Relaxed point defects in Ga12P7SbAs4 (Cm)

Each is one defect in a periodic cell, named by the atoms that it adds and removes. Nearby atoms may have rearranged, and its site needn't be the most stable one. Unless it was free, the lattice is the bulk crystal's, which may come from another functional.

One P vacancy (As12Ga36P20Sb3, charge -3), loosely relaxed in r2SCAN+rVV10:
71
Lattice="0 11.7476 0 10.1773 5.8738 -0.0022 0.0028 0 -12.9351" pbc="T T T"
Ga 2.262 3.92 -12.86
Ga 5.908 5.893 -12.905
Ga 2.274 7.823 -12.874
Ga 5.75 9.809 -12.883
Ga 2.202 11.747 -12.875
Ga 5.763 13.726 -12.885
P 2.374 3.855 -10.47
Ga 6.116 5.943 -10.507
P 2.388 7.808 -10.492
P 5.619 9.871 -10.509
P 2.242 11.708 -10.495
Sb 9.117 11.755 -10.506
P 5.662 13.663 -10.509
Sb 8.609 7.507 -10.443
Sb 8.879 15.987 -10.414
Ga 4.667 7.787 -9.854
Ga 4.766 3.965 -9.76
Ga 4.482 11.767 -9.798
Ga 1.084 1.877 -9.673
Ga 1.176 9.689 -9.698
Ga 1.375 5.843 -9.648
Ga 7.774 9.777 -9.575
Ga 7.818 13.777 -9.586
P 7.986 5.88 -7.367
P 1.114 1.959 -7.276
As 4.551 3.917 -7.3
P 1.165 5.872 -7.26
As 4.552 7.843 -7.348
P 1.143 9.77 -7.282
As 4.528 11.762 -7.334
P 7.944 9.808 -7.204
P 7.953 13.727 -7.212
Ga 2.245 3.901 -6.489
Ga 5.794 5.893 -6.527
Ga 2.269 7.844 -6.488
Ga 9.034 7.787 -6.461
Ga 5.698 9.794 -6.495
Ga 2.214 11.742 -6.516
Ga 9.081 11.764 -6.461
Ga 5.715 13.71 -6.481
Ga 9.061 15.734 -6.466
As 5.707 5.876 -4.078
P 9.086 7.847 -4.062
As 5.689 9.808 -4.058
P 9.1 15.635 -4.07
As 2.269 3.897 -4.032
As 2.275 7.826 -4.037
As 2.243 11.749 -4.042
P 9.097 11.742 -4.046
As 5.695 13.694 -4.046
Ga 8.021 5.861 -3.315
Ga 1.092 1.959 -3.152
Ga 4.564 3.918 -3.2
Ga 1.131 5.865 -3.182
Ga 4.566 7.836 -3.205
Ga 1.111 9.775 -3.169
Ga 7.982 9.787 -3.248
Ga 4.529 11.749 -3.192
Ga 7.993 13.7 -3.245
P 8.046 5.862 -1.005
P 7.952 9.803 -0.883
P 7.964 13.714 -0.881
P 1.132 1.977 -0.766
As 4.577 3.952 -0.768
P 1.171 5.871 -0.807
As 4.588 7.828 -0.784
P 1.162 9.77 -0.795
As 4.529 11.77 -0.755
Ga 9.076 11.756 -0.158
Ga 9.024 7.824 -0.09
Ga 9.08 15.666 -0.059

One P vacancy (As12Ga36P20Sb3, charge +1), loosely relaxed in r2SCAN+rVV10:
71
Lattice="0 11.7476 0 10.1773 5.8738 -0.0022 0.0028 0 -12.9351" pbc="T T T"
Ga 2.195 3.94 -12.875
Ga 2.195 7.839 -12.851
Ga 5.803 9.836 -12.899
Ga 2.207 11.762 -12.896
Ga 5.801 13.67 -12.9
Sb 9.148 11.772 -10.562
P 2.386 3.933 -10.492
Sb 8.901 7.669 -10.506
P 2.407 7.846 -10.472
P 5.726 9.82 -10.526
P 2.298 11.743 -10.52
P 5.686 13.65 -10.529
Sb 8.85 15.839 -10.5
Ga 4.677 3.895 -9.753
Ga 4.511 11.716 -9.766
Ga 6.863 5.887 -9.666
Ga 4.72 7.819 -9.741
Ga 1.266 1.926 -9.628
Ga 1.371 5.889 -9.618
Ga 1.227 9.811 -9.636
Ga 7.835 9.813 -9.545
Ga 7.789 13.694 -9.539
P 1.112 1.947 -7.269
As 4.513 3.897 -7.304
P 1.137 5.874 -7.26
P 7.814 5.878 -7.322
As 4.519 7.824 -7.301
P 1.1 9.792 -7.271
As 4.499 11.734 -7.326
P 7.929 9.81 -7.206
P 7.917 13.685 -7.202
Ga 2.201 3.908 -6.484
Ga 2.202 7.842 -6.491
Ga 9.015 7.81 -6.519
Ga 5.693 9.793 -6.487
Ga 2.198 11.74 -6.481
Ga 5.683 13.683 -6.48
Ga 9.009 15.687 -6.52
Ga 5.66 5.86 -6.408
Ga 9.077 11.75 -6.446
P 9.063 7.82 -4.108
As 5.681 9.789 -4.058
P 9.082 11.74 -4.058
As 5.673 13.685 -4.053
P 9.062 15.657 -4.106
As 2.241 3.908 -4.04
As 5.656 5.865 -4
As 2.242 7.844 -4.041
As 2.239 11.742 -4.03
Ga 7.989 5.865 -3.332
Ga 7.981 9.776 -3.298
Ga 7.974 13.704 -3.3
Ga 1.079 1.954 -3.202
Ga 4.52 3.88 -3.211
Ga 1.114 5.877 -3.206
Ga 4.52 7.852 -3.217
Ga 1.075 9.791 -3.193
Ga 4.525 11.735 -3.207
P 8.032 5.883 -0.965
P 7.963 9.806 -0.929
P 7.958 13.709 -0.929
P 1.145 1.978 -0.811
P 1.169 5.891 -0.828
P 1.135 9.796 -0.799
As 4.531 11.755 -0.767
As 4.529 3.864 -0.743
As 4.519 7.905 -0.746
Ga 5.766 5.886 -0.492
Ga 9.063 7.871 -0.154
Ga 9.08 11.759 -0.214
Ga 9.05 15.648 -0.146

One P vacancy (As12Ga36P20Sb3, charge -1), loosely relaxed in r2SCAN+rVV10:
71
Lattice="0 11.7476 0 10.1773 5.8738 -0.0022 0.0028 0 -12.9351" pbc="T T T"
Ga 2.215 3.943 -12.867
Ga 2.141 7.896 -12.918
Ga 2.179 11.776 -12.911
Ga 5.743 13.787 -12.891
Ga 5.544 6.194 -12.63
P 2.4 7.809 -10.552
P 5.685 9.766 -10.58
Sb 9.151 11.673 -10.557
P 2.47 3.918 -10.475
Sb 8.857 7.611 -10.471
P 2.307 11.734 -10.524
P 5.712 13.64 -10.514
Sb 9.002 15.725 -10.486
Ga 4.809 7.52 -10.295
Ga 4.532 11.694 -9.801
Ga 4.833 3.942 -9.698
Ga 1.387 5.854 -9.656
Ga 1.305 9.751 -9.654
Ga 1.257 1.925 -9.635
Ga 7.079 5.632 -9.569
Ga 7.8 9.744 -9.573
Ga 7.851 13.634 -9.565
As 4.597 7.73 -7.592
P 1.127 1.93 -7.259
As 4.538 3.873 -7.265
P 1.156 5.845 -7.282
P 1.148 9.76 -7.28
As 4.535 11.72 -7.347
P 7.91 5.827 -7.243
P 7.951 9.783 -7.219
P 7.95 13.683 -7.202
Ga 2.311 7.8 -6.589
Ga 5.685 9.707 -6.597
Ga 2.226 3.886 -6.473
Ga 9.038 7.789 -6.473
Ga 2.231 11.72 -6.497
Ga 9.087 11.74 -6.455
Ga 5.715 13.669 -6.458
Ga 5.694 5.867 -6.444
Ga 9.06 15.666 -6.448
As 2.236 7.847 -4.12
P 9.042 7.815 -4.054
As 5.666 9.805 -4.143
P 9.072 11.751 -4.061
As 2.247 3.905 -4.017
As 5.629 5.906 -4.031
As 2.227 11.758 -4.043
As 5.66 13.734 -4.024
P 9.031 15.682 -4.039
Ga 4.496 7.893 -3.261
Ga 7.954 9.787 -3.301
Ga 7.963 13.707 -3.259
Ga 1.064 1.963 -3.17
Ga 1.111 5.887 -3.22
Ga 7.905 5.889 -3.203
Ga 1.071 9.791 -3.216
Ga 4.521 11.754 -3.237
Ga 4.525 3.958 -3.124
As 4.43 8.023 -0.865
P 7.927 9.835 -0.933
P 7.928 13.749 -0.894
P 1.091 1.996 -0.782
P 1.143 5.9 -0.842
P 7.783 5.951 -0.818
P 1.059 9.846 -0.831
As 4.5 11.855 -0.795
As 4.55 4.068 -0.654
Ga 9.055 11.783 -0.208
Ga 8.989 7.865 -0.129
Ga 8.971 15.747 -0.145
Ga 5.735 9.908 -0.014

One P vacancy (As12Ga36P20Sb3, charge -2, atomic moments summing to 0.6 μB), loosely relaxed in r2SCAN+rVV10:
71
Lattice="0 11.7476 0 10.1773 5.8738 -0.0022 0.0028 0 -12.9351" pbc="T T T"
Ga 2.272 3.941 -12.877
Ga 5.924 5.897 -12.928
Ga 2.268 7.839 -12.873
Ga 5.763 9.803 -12.893
Ga 2.212 11.757 -12.882
Ga 5.759 13.722 -12.89
P 2.358 3.887 -10.483
Ga 6.076 5.861 -10.528
Sb 8.738 7.504 -10.46
P 2.354 7.847 -10.486
P 5.641 9.831 -10.515
P 2.254 11.727 -10.501
Sb 9.107 11.755 -10.519
P 5.638 13.642 -10.512
Sb 8.784 15.975 -10.457
Ga 4.654 7.779 -9.816
Ga 4.489 11.725 -9.779
Ga 4.7 3.917 -9.737
Ga 1.148 9.763 -9.675
Ga 1.159 1.907 -9.649
Ga 1.361 5.867 -9.637
Ga 7.769 9.756 -9.552
Ga 7.762 13.746 -9.551
P 7.991 5.872 -7.376
P 1.131 1.961 -7.267
As 4.547 3.907 -7.29
P 1.16 5.875 -7.256
As 4.55 7.832 -7.334
P 1.134 9.778 -7.276
As 4.527 11.744 -7.325
P 7.947 9.79 -7.199
P 7.943 13.716 -7.198
Ga 2.243 3.91 -6.479
Ga 5.8 5.879 -6.528
Ga 2.261 7.844 -6.486
Ga 9.049 7.775 -6.461
Ga 5.702 9.783 -6.484
Ga 2.217 11.74 -6.501
Ga 9.082 11.754 -6.457
Ga 5.705 13.698 -6.473
Ga 9.055 15.726 -6.459
As 5.71 5.872 -4.082
P 9.096 7.847 -4.066
P 9.096 15.636 -4.067
As 2.273 3.911 -4.029
As 2.275 7.834 -4.035
As 5.693 9.797 -4.049
As 2.246 11.747 -4.035
P 9.092 11.743 -4.046
As 5.692 13.687 -4.042
Ga 8.023 5.868 -3.333
Ga 7.988 9.783 -3.251
Ga 1.105 1.966 -3.165
Ga 4.569 3.915 -3.204
Ga 1.128 5.875 -3.186
Ga 4.567 7.826 -3.204
Ga 1.106 9.779 -3.17
Ga 4.532 11.74 -3.192
Ga 7.989 13.702 -3.248
P 8.049 5.898 -1.022
P 7.964 9.81 -0.884
P 7.96 13.73 -0.879
P 1.163 1.99 -0.78
As 4.59 3.956 -0.771
P 1.173 5.888 -0.808
As 4.586 7.828 -0.777
P 1.157 9.786 -0.789
As 4.536 11.762 -0.754
Ga 9.079 11.771 -0.175
Ga 9.065 7.842 -0.114
Ga 9.065 15.7 -0.11

One As vacancy (As11Ga36P21Sb3, charge -3), relaxed in r2SCAN+rVV10:
71
Lattice="0 11.7476 0 10.1773 5.8738 -0.0022 0.0028 0 -12.9351" pbc="T T T"
Ga 2.219 3.924 -12.906
Ga 5.728 5.886 -12.852
Ga 2.201 11.752 -12.927
Ga 5.738 13.727 -12.908
Sb 9.04 7.834 -10.563
P 5.621 9.795 -10.551
Sb 9.01 15.689 -10.562
P 2.32 3.926 -10.495
P 5.643 5.906 -10.488
P 2.296 7.83 -10.537
P 2.294 11.759 -10.521
Sb 9.033 11.757 -10.548
P 5.623 13.726 -10.509
Ga 4.511 7.855 -9.77
Ga 4.529 11.756 -9.793
Ga 4.549 3.96 -9.71
Ga 1.263 9.788 -9.664
Ga 1.277 1.975 -9.625
Ga 1.277 5.873 -9.633
Ga 7.745 9.79 -9.562
Ga 7.761 5.9 -9.487
Ga 7.753 13.719 -9.54
P 1.171 1.996 -7.254
P 1.14 5.885 -7.268
As 4.56 7.82 -7.337
P 1.143 9.806 -7.295
As 4.548 11.795 -7.327
As 4.607 4.075 -7.231
P 7.925 5.921 -7.17
P 7.927 9.806 -7.221
P 7.926 13.737 -7.201
Ga 2.249 7.855 -6.5
Ga 5.672 9.795 -6.47
Ga 2.239 11.758 -6.496
Ga 9.06 11.762 -6.471
Ga 9.079 15.702 -6.462
Ga 2.287 3.949 -6.441
Ga 9.087 7.846 -6.444
Ga 5.676 13.785 -6.436
Ga 5.761 6.035 -5.912
P 8.968 7.7 -4.063
As 2.199 7.793 -4.061
P 9.003 11.657 -4.08
P 9.08 15.591 -4.076
As 2.411 3.92 -4.002
As 5.577 9.581 -4.044
As 2.242 11.726 -4.047
As 5.589 13.862 -4.008
Ga 7.496 5.58 -3.49
Ga 4.549 7.176 -3.517
Ga 1.056 5.804 -3.27
Ga 7.894 9.683 -3.328
Ga 7.923 13.649 -3.343
Ga 1.072 1.962 -3.241
Ga 4.957 4.598 -3.177
Ga 1.089 9.757 -3.214
Ga 4.553 11.72 -3.243
P 7.86 5.871 -1.008
P 1.12 5.863 -0.852
As 4.535 7.789 -0.908
P 7.92 9.784 -0.938
P 7.922 13.707 -0.942
P 1.121 1.96 -0.837
As 4.534 3.933 -0.769
P 1.126 9.785 -0.831
As 4.535 11.745 -0.777
Ga 9.012 7.792 -0.242
Ga 9.035 11.75 -0.213
Ga 9.009 15.702 -0.24
Ga 2.244 7.815 -0.012
Ga 5.713 9.738 -0.017

One As vacancy (As11Ga36P21Sb3, charge +1), loosely relaxed in r2SCAN+rVV10:
71
Lattice="0 11.7476 0 10.1773 5.8738 -0.0022 0.0028 0 -12.9351" pbc="T T T"
Ga 2.203 3.927 -12.929
Ga 5.72 5.858 -12.858
Ga 2.191 7.82 -12.919
Ga 5.746 9.783 -12.925
Ga 2.19 11.745 -12.885
P 2.298 3.914 -10.531
P 5.632 5.856 -10.49
P 2.294 7.824 -10.522
Sb 9.026 7.821 -10.528
P 5.624 9.763 -10.534
P 2.292 11.742 -10.504
Sb 9.036 11.751 -10.54
P 5.627 13.703 -10.541
Sb 9.027 15.681 -10.527
Ga 4.518 3.905 -9.801
Ga 4.518 7.808 -9.797
Ga 4.529 11.737 -9.831
Ga 1.276 1.955 -9.652
Ga 1.277 5.866 -9.655
Ga 1.276 9.779 -9.647
Ga 7.749 9.794 -9.566
Ga 7.75 13.71 -9.566
Ga 7.74 5.876 -9.495
As 4.527 11.746 -7.365
P 1.13 1.957 -7.28
As 4.509 3.883 -7.314
P 1.129 5.876 -7.288
As 4.515 7.844 -7.302
P 1.137 9.791 -7.276
P 7.926 9.802 -7.223
P 7.932 13.707 -7.224
P 7.93 5.875 -7.129
Ga 2.195 3.921 -6.491
Ga 5.665 5.853 -6.513
Ga 2.202 7.829 -6.489
Ga 9.07 7.862 -6.473
Ga 5.696 9.807 -6.487
Ga 2.231 11.75 -6.511
Ga 9.066 11.751 -6.476
Ga 5.704 13.68 -6.485
Ga 9.079 15.642 -6.465
As 2.264 3.94 -4.056
As 2.242 7.805 -4.052
P 9.057 7.863 -4.082
As 5.66 9.733 -4.061
As 2.243 11.74 -4.065
P 9.047 11.745 -4.082
As 5.647 13.774 -4.065
P 9.072 15.633 -4.079
Ga 4.619 4.176 -3.311
Ga 8.055 5.868 -3.26
Ga 7.951 9.804 -3.272
Ga 7.945 13.688 -3.285
Ga 1.12 1.937 -3.172
Ga 1.063 5.865 -3.209
Ga 4.544 7.692 -3.228
Ga 1.114 9.793 -3.174
Ga 4.502 11.753 -3.185
P 7.893 5.874 -0.913
P 7.929 9.8 -0.913
P 7.931 13.699 -0.92
P 1.122 1.952 -0.808
As 4.531 3.941 -0.83
P 1.117 5.872 -0.835
As 4.53 7.805 -0.784
P 1.121 9.79 -0.81
As 4.511 11.748 -0.756
Ga 9.022 7.839 -0.193
Ga 9.04 11.75 -0.183
Ga 9.023 15.659 -0.195
Ga 5.741 13.721 0

One As vacancy (As11Ga36P21Sb3, charge -1), loosely relaxed in r2SCAN+rVV10:
71
Lattice="0 11.7476 0 10.1773 5.8738 -0.0022 0.0028 0 -12.9351" pbc="T T T"
Ga 2.235 3.915 -12.924
Ga 5.744 5.87 -12.857
Ga 2.201 11.74 -12.9
Ga 5.766 13.701 -12.898
P 2.29 7.841 -10.581
P 5.624 9.787 -10.599
P 2.31 3.916 -10.51
P 5.607 5.906 -10.489
Sb 9.012 7.802 -10.508
P 2.274 11.762 -10.509
Sb 9.043 11.75 -10.55
P 5.622 13.729 -10.504
Sb 8.98 15.703 -10.489
Ga 4.496 7.871 -9.827
Ga 4.517 11.751 -9.844
Ga 4.526 3.959 -9.723
Ga 1.289 5.878 -9.658
Ga 1.248 9.79 -9.666
Ga 1.258 1.975 -9.613
Ga 7.743 9.794 -9.577
Ga 7.753 13.697 -9.538
Ga 7.675 5.899 -9.398
As 4.454 7.974 -7.394
As 4.506 11.845 -7.379
P 1.134 5.893 -7.288
P 1.065 9.85 -7.292
P 1.099 1.995 -7.237
As 4.545 4.075 -7.221
P 7.913 9.82 -7.229
P 7.921 13.736 -7.199
P 7.748 5.936 -7.021
Ga 2.157 7.898 -6.519
Ga 5.669 9.896 -6.513
Ga 2.21 11.776 -6.509
Ga 9.066 11.763 -6.479
Ga 5.677 13.788 -6.48
Ga 2.231 3.943 -6.437
Ga 9.015 7.85 -6.411
Ga 9.005 15.719 -6.422
Ga 5.455 6.162 -6.056
As 2.247 7.814 -4.087
As 5.663 9.733 -4.091
P 9.119 11.643 -4.085
As 2.231 11.731 -4.059
As 5.701 13.675 -4.055
As 2.492 3.928 -4.001
P 8.958 7.689 -4.027
P 9.067 15.584 -4.039
Ga 4.681 7.46 -3.759
Ga 7.965 9.71 -3.307
Ga 8.012 13.59 -3.305
Ga 1.097 1.954 -3.203
Ga 5.079 4.184 -3.225
Ga 7.594 5.575 -3.235
Ga 1.159 5.811 -3.247
Ga 1.098 9.768 -3.19
Ga 4.501 11.709 -3.198
As 4.587 7.719 -1.047
P 7.92 5.847 -0.883
P 1.145 5.852 -0.855
P 7.946 9.775 -0.932
P 7.951 13.684 -0.916
P 1.138 1.952 -0.817
As 4.577 3.911 -0.788
P 1.14 9.774 -0.817
As 4.529 11.728 -0.761
Ga 9.039 7.81 -0.189
Ga 9.062 11.732 -0.201
Ga 9.042 15.651 -0.161
Ga 2.278 7.8 -0.07
Ga 5.727 9.702 -0.082

One As vacancy (As11Ga36P21Sb3, charge -2, atomic moments summing to 0.6 μB), loosely relaxed in r2SCAN+rVV10:
71
Lattice="0 11.7476 0 10.1773 5.8738 -0.0022 0.0028 0 -12.9351" pbc="T T T"
Ga 2.21 11.751 -12.917
Ga 5.751 13.732 -12.92
Ga 5.744 5.888 -12.845
P 2.289 7.835 -10.556
P 5.617 9.789 -10.568
Sb 9.037 11.753 -10.55
P 2.312 3.921 -10.519
P 5.622 5.898 -10.482
Sb 9.025 7.817 -10.525
P 2.287 11.76 -10.516
P 5.621 13.727 -10.519
Sb 8.999 15.691 -10.523
Ga 4.5 7.856 -9.794
Ga 4.525 11.755 -9.814
Ga 4.528 3.948 -9.729
Ga 1.258 9.789 -9.663
Ga 1.27 1.975 -9.624
Ga 1.282 5.873 -9.648
Ga 7.74 9.793 -9.568
Ga 7.749 13.706 -9.542
Ga 7.716 5.892 -9.44
As 4.492 7.89 -7.36
As 4.548 4.041 -7.252
P 1.128 5.886 -7.281
P 1.099 9.826 -7.294
As 4.525 11.81 -7.348
P 1.12 1.987 -7.248
P 7.915 9.806 -7.224
P 7.92 13.733 -7.202
P 7.821 5.917 -7.089
Ga 2.188 7.873 -6.505
Ga 5.667 9.832 -6.486
Ga 2.22 11.764 -6.502
Ga 9.055 11.758 -6.476
Ga 5.675 13.778 -6.459
Ga 2.237 3.938 -6.438
Ga 9.037 7.839 -6.423
Ga 9.038 15.707 -6.437
Ga 5.562 6.056 -6.033
As 2.222 7.795 -4.072
As 5.604 9.63 -4.064
P 9.044 11.644 -4.084
As 2.24 11.729 -4.054
P 9.092 15.582 -4.053
As 2.449 3.934 -4.005
P 8.96 7.692 -4.038
As 5.643 13.812 -4.032
Ga 4.609 7.267 -3.603
Ga 7.61 5.575 -3.297
Ga 1.093 5.806 -3.264
Ga 7.913 9.691 -3.313
Ga 7.966 13.622 -3.328
Ga 1.092 1.962 -3.225
Ga 5.106 4.493 -3.248
Ga 1.109 9.757 -3.199
Ga 4.536 11.725 -3.235
As 4.561 7.764 -0.951
P 1.132 5.865 -0.858
P 7.913 5.871 -0.912
P 7.932 9.785 -0.93
P 7.939 13.701 -0.933
P 1.14 1.963 -0.829
As 4.573 3.951 -0.814
P 1.14 9.783 -0.821
As 4.539 11.748 -0.78
Ga 9.041 7.821 -0.203
Ga 9.049 11.746 -0.209
Ga 9.035 15.673 -0.197
Ga 2.238 3.93 0.001
Ga 2.261 7.811 -0.034
Ga 5.721 9.732 -0.04

One As vacancy (As11Ga36P21Sb3, charge -4, atomic moments summing to 0.5 μB), loosely relaxed in r2SCAN+rVV10:
71
Lattice="0 11.7476 0 10.1773 5.8738 -0.0022 0.0028 0 -12.9351" pbc="T T T"
Ga 2.226 3.919 -12.92
Ga 5.724 5.886 -12.856
Ga 2.199 11.75 -12.933
Ga 5.727 13.736 -12.931
Sb 9.03 7.827 -10.562
Sb 9.006 15.692 -10.556
P 2.303 3.92 -10.511
P 5.629 5.888 -10.487
P 2.289 7.831 -10.529
P 5.621 9.788 -10.543
P 2.291 11.755 -10.521
Sb 9.034 11.758 -10.548
P 5.621 13.713 -10.528
Ga 4.508 7.844 -9.755
Ga 4.525 11.75 -9.791
Ga 4.529 3.93 -9.724
Ga 1.269 1.969 -9.624
Ga 1.277 5.87 -9.626
Ga 1.258 9.788 -9.649
Ga 7.746 9.79 -9.555
Ga 7.745 5.896 -9.474
Ga 7.747 13.718 -9.542
P 1.159 1.988 -7.254
As 4.594 4.052 -7.266
P 1.144 5.884 -7.263
As 4.573 7.788 -7.32
P 1.137 9.801 -7.28
As 4.546 11.782 -7.327
P 7.9 5.917 -7.153
P 7.929 9.805 -7.214
P 7.92 13.736 -7.202
Ga 2.261 7.853 -6.482
Ga 5.669 9.782 -6.463
Ga 2.236 11.757 -6.481
Ga 9.062 11.765 -6.466
Ga 2.288 3.938 -6.44
Ga 9.08 7.838 -6.429
Ga 5.667 13.778 -6.435
Ga 9.067 15.706 -6.442
Ga 5.739 5.967 -5.852
P 9.001 7.722 -4.053
P 9.022 11.681 -4.076
P 9.043 15.631 -4.058
As 2.425 3.924 -4.002
As 2.258 7.801 -4.042
As 5.58 9.591 -4.041
As 2.24 11.733 -4.034
As 5.589 13.839 -4.008
Ga 7.445 5.663 -3.493
Ga 4.653 7.166 -3.508
Ga 1.075 2 -3.251
Ga 4.98 4.585 -3.263
Ga 1.084 5.82 -3.282
Ga 7.904 9.701 -3.341
Ga 4.575 11.707 -3.269
Ga 7.923 13.668 -3.349
Ga 1.075 9.75 -3.239
P 7.861 5.875 -0.997
P 1.127 5.867 -0.856
As 4.533 7.799 -0.888
P 7.917 9.792 -0.942
P 7.923 13.714 -0.947
P 1.122 1.961 -0.839
As 4.536 3.944 -0.813
P 1.122 9.784 -0.842
As 4.53 11.746 -0.791
Ga 9.011 7.797 -0.247
Ga 9.038 11.755 -0.219
Ga 9.009 15.709 -0.24
Ga 2.243 7.823 -0.004
Ga 5.708 9.745 -0.007

One Sb vacancy (As12Ga36P21Sb2, charge -3), loosely relaxed in r2SCAN+rVV10:
71
Lattice="0 11.7476 0 10.1773 5.8738 -0.0022 0.0028 0 -12.9351" pbc="T T T"
Ga 2.187 3.953 -12.884
Ga 5.742 5.875 -12.926
Ga 2.191 7.821 -12.878
Ga 5.774 9.797 -12.899
Ga 5.763 13.727 -12.928
Ga 8.996 11.808 -12.461
P 5.632 13.665 -10.554
P 2.273 3.904 -10.508
P 5.641 5.851 -10.539
P 2.228 7.724 -10.5
Sb 8.975 8.05 -10.493
P 5.755 9.824 -10.525
P 2.23 11.694 -10.544
Sb 8.986 15.393 -10.501
Ga 4.485 11.712 -9.894
Ga 4.509 3.881 -9.838
Ga 0.67 5.68 -9.827
Ga 4.525 7.841 -9.846
Ga 1.261 1.938 -9.693
Ga 1.261 9.701 -9.672
Ga 7.824 13.039 -9.742
Ga 7.793 5.842 -9.593
Ga 8.074 10.527 -9.64
As 4.53 3.912 -7.364
As 4.541 7.842 -7.363
As 4.538 11.752 -7.396
P 1.143 1.962 -7.291
P 1.106 5.881 -7.318
P 1.151 9.783 -7.279
P 7.981 9.853 -7.256
P 7.973 13.663 -7.294
P 7.953 5.88 -7.225
Ga 2.209 3.959 -6.52
Ga 5.702 5.874 -6.521
Ga 2.225 7.794 -6.511
Ga 9.068 7.875 -6.486
Ga 5.742 9.807 -6.54
Ga 2.247 11.753 -6.519
Ga 5.745 13.701 -6.545
Ga 9.065 15.632 -6.493
Ga 9.102 11.765 -6.372
As 2.222 3.934 -4.052
As 5.669 5.872 -4.072
P 9.057 7.841 -4.069
As 5.684 9.785 -4.086
As 2.247 11.749 -4.064
As 5.679 13.702 -4.093
P 9.062 15.656 -4.076
As 2.24 7.814 -4.045
P 9.063 11.754 -4.004
Ga 7.974 5.872 -3.269
Ga 1.087 1.962 -3.204
Ga 4.515 3.904 -3.23
Ga 4.525 7.839 -3.207
Ga 1.093 9.784 -3.212
Ga 7.965 9.8 -3.204
Ga 4.538 11.742 -3.227
Ga 7.958 13.708 -3.218
Ga 1.074 5.878 -3.098
P 7.949 5.896 -0.889
P 7.963 9.867 -0.851
P 7.962 13.697 -0.876
P 1.12 1.978 -0.829
As 4.509 3.924 -0.789
As 4.524 7.849 -0.764
P 1.128 9.793 -0.838
As 4.529 11.757 -0.788
P 1.054 5.897 -0.737
Ga 9.025 7.887 -0.159
Ga 9.033 15.657 -0.163
Ga 2.187 11.757 0.001

One Sb vacancy (As12Ga36P21Sb2, charge +1), loosely relaxed in r2SCAN+rVV10:
71
Lattice="0 11.7476 0 10.1773 5.8738 -0.0022 0.0028 0 -12.9351" pbc="T T T"
Ga 2.22 3.892 -12.902
Ga 5.754 5.877 -12.904
Ga 2.211 7.863 -12.913
Ga 5.69 9.817 -12.89
Ga 2.169 11.748 -12.916
Ga 5.685 13.685 -12.881
P 2.322 3.877 -10.517
P 5.649 5.856 -10.529
P 2.294 7.858 -10.521
Sb 8.962 8.08 -10.498
P 5.653 9.84 -10.523
P 2.185 11.743 -10.53
P 5.643 13.622 -10.517
Sb 8.975 15.427 -10.497
Ga 4.594 3.876 -9.778
Ga 4.584 7.827 -9.778
Ga 4.416 11.731 -9.834
Ga 1.213 1.958 -9.629
Ga 7.787 5.873 -9.563
Ga 1.213 9.78 -9.618
Ga 7.833 10.377 -9.625
Ga 7.832 13.134 -9.623
Ga 1.576 5.863 -9.542
As 4.489 11.748 -7.37
P 1.125 1.954 -7.261
As 4.534 3.913 -7.334
P 1.119 5.867 -7.257
As 4.532 7.828 -7.331
P 1.126 9.787 -7.256
P 7.928 9.842 -7.26
P 7.934 13.66 -7.263
P 7.931 5.878 -7.211
Ga 2.233 3.897 -6.489
Ga 5.697 5.871 -6.48
Ga 2.231 7.841 -6.486
Ga 9.052 7.861 -6.48
Ga 5.688 9.813 -6.529
Ga 2.215 11.747 -6.482
Ga 5.695 13.679 -6.528
Ga 9.051 15.643 -6.484
Ga 9.023 11.751 -6.401
P 9.051 7.833 -4.068
As 5.657 9.789 -4.089
As 5.654 13.686 -4.086
P 9.043 15.646 -4.072
As 2.248 3.909 -4.037
As 5.672 5.867 -4.049
As 2.246 7.823 -4.035
As 2.224 11.742 -4.046
P 9.071 11.743 -4.019
Ga 7.968 5.868 -3.265
Ga 7.943 9.784 -3.292
Ga 7.938 13.7 -3.286
Ga 1.077 1.957 -3.213
Ga 4.538 3.901 -3.218
Ga 1.105 5.866 -3.185
Ga 4.536 7.83 -3.214
Ga 1.071 9.78 -3.22
Ga 4.509 11.735 -3.23
P 7.95 5.891 -0.883
P 7.892 9.781 -0.897
P 7.885 13.744 -0.887
P 1.127 1.967 -0.834
As 4.534 3.923 -0.774
P 1.146 5.873 -0.762
As 4.53 7.834 -0.768
P 1.119 9.788 -0.84
As 4.487 11.752 -0.791
Ga 9.022 11.761 -0.511
Ga 9.064 7.85 -0.146
Ga 9.058 15.678 -0.144
